Relaxed surfaces of Mo3LaBa3O12 (P-1)

Miller indices refer to the conventional cell with roughly a = 5.7 Å, b = 9.9 Å, c = 9.9 Å, alpha = 109.9°, beta = 90.0°, gamma = 90.0°. A slab's termination, or an adsorbate's site, needn't be the most stable one. Unless it was free, the lattice is the bulk crystal's, which may come from another functional.

A (001) slab (24 Ba, 8 La, 24 Mo and 96 O atoms), relaxed in r2SCAN+U:
152
Lattice="11.4747 0 0 -5.7501 9.9581 0 0 0 32.42" pbc="T T F"
Ba 11.456 0.014 7.984
O 8.692 0.296 8.014
Ba 8.581 4.993 7.984
O 5.817 5.275 8.014
Ba 5.79 0.061 8.111
O 3.04 0.155 8.084
Ba 2.915 5.041 8.111
O 0.165 5.134 8.084
O 4.068 2.662 8.203
O 1.193 7.641 8.203
O 1.305 2.281 8.4
O 7.263 2.568 8.359
O -1.551 2.796 8.433
O -1.57 7.26 8.4
O 4.388 7.547 8.359
O -4.426 7.775 8.433
Mo 2.873 1.64 9.079
Mo 8.647 1.691 9.137
Mo -0.002 6.619 9.079
Mo 5.772 6.67 9.137
O 10.175 0.846 10.185
O 7.3 5.826 10.185
O 4.329 0.962 10.304
O 1.454 5.941 10.304
O 1.681 0.502 10.384
O 7.341 0.739 10.366
La -0.004 3.336 10.366
O 2.607 3.264 10.428
Ba 5.762 3.352 10.399
O -1.194 5.482 10.384
O 4.466 5.718 10.366
O -0.268 8.243 10.428
La -2.879 8.315 10.366
Ba 2.887 8.331 10.399
O 8.648 3.046 10.775
O 5.773 8.025 10.775
Mo 0.012 0.016 11.578
Mo 5.744 0.037 11.578
Mo -2.863 4.995 11.578
Mo 2.869 5.016 11.578
O -0.058 1.956 12.423
O -2.933 6.935 12.423
Ba 2.854 1.701 12.711
O 5.991 1.828 12.69
O 1.242 4.268 12.693
O 6.946 4.498 12.745
Ba -0.021 6.68 12.711
O 3.116 6.807 12.69
O -1.633 9.247 12.693
O 4.07 9.477 12.745
La 8.64 1.691 12.805
O 4.304 4.105 12.801
La 5.765 6.67 12.805
O 1.429 9.084 12.801
O -1.538 4.161 12.932
O -4.413 9.14 12.932
Mo -0.021 3.377 13.973
Mo 5.741 3.389 14.004
Mo -2.896 8.356 13.973
Mo 2.865 8.368 14.004
O -1.325 2.337 14.787
O 1.378 2.53 14.796
O 7.275 2.71 14.779
O -4.2 7.316 14.787
O -1.497 7.509 14.796
O 4.4 7.69 14.779
O 4.487 2.438 14.904
O 1.612 7.417 14.904
O -0.023 4.856 15.005
O 5.614 4.934 14.983
O -2.898 9.836 15.005
O 2.739 9.913 14.983
Ba 0.031 0.035 15.283
Ba -2.844 5.014 15.283
Ba 2.863 4.97 15.276
Ba -0.012 9.949 15.276
Ba 2.896 1.636 17.138
Ba 8.664 1.68 17.144
Ba 0.021 6.615 17.138
Ba 5.789 6.659 17.144
O 5.913 1.716 17.438
O 0.075 1.794 17.415
O 3.038 6.695 17.438
O -2.8 6.773 17.415
O 7.04 4.212 17.516
O 4.165 9.191 17.516
O 4.251 3.94 17.641
O -1.327 4.12 17.624
O 1.377 4.313 17.633
O 1.376 8.919 17.641
O -4.202 9.099 17.624
O -1.498 9.292 17.633
Mo 0.073 3.274 18.447
Mo 5.786 3.261 18.416
Mo 2.911 8.24 18.416
Mo -2.802 8.253 18.447
O 1.59 2.49 19.488
O -1.285 7.469 19.488
O 7.223 2.545 19.619
La 2.886 4.959 19.615
O 4.348 7.524 19.619
La 0.011 9.938 19.615
O 4.581 2.152 19.675
O -1.19 2.382 19.727
O 5.536 4.822 19.73
Ba -2.802 4.949 19.709
O 1.706 7.131 19.675
O -4.065 7.361 19.727
O 2.661 9.801 19.73
Ba -5.677 9.928 19.709
O 0.11 4.694 19.997
O -2.765 9.673 19.997
Mo 8.658 1.634 20.842
Mo 2.915 1.656 20.842
Mo 0.04 6.635 20.842
Mo 5.783 6.613 20.842
O 2.878 3.604 21.645
O 0.003 8.583 21.645
O 1.245 1.169 22.036
Ba 5.765 3.298 22.021
O 8.92 3.386 21.992
O -1.63 6.148 22.036
Ba 2.889 8.277 22.021
O 6.045 8.365 21.992
O 10.072 0.709 22.116
O 7.061 0.932 22.054
La 0.056 3.314 22.054
O 7.197 5.688 22.116
O 4.186 5.911 22.054
La -2.819 8.293 22.054
O 4.227 0.825 22.235
O 1.352 5.804 22.235
Mo 0.054 0.031 23.341
Mo -2.822 5.01 23.341
Mo 2.88 4.959 23.283
Mo 0.005 9.938 23.283
O 1.603 3.855 23.987
O -1.253 4.369 24.02
O -1.272 8.834 23.987
O -4.128 9.348 24.02
O 4.263 4.082 24.061
O 1.388 9.061 24.061
O 7.458 3.988 24.217
O 4.583 8.967 24.217
O -0.113 1.516 24.336
Ba 8.611 1.61 24.309
O -2.988 6.495 24.336
Ba 5.736 6.589 24.309
O 5.71 1.375 24.406
Ba 2.946 1.657 24.436
O 2.835 6.354 24.406
Ba 0.07 6.636 24.436
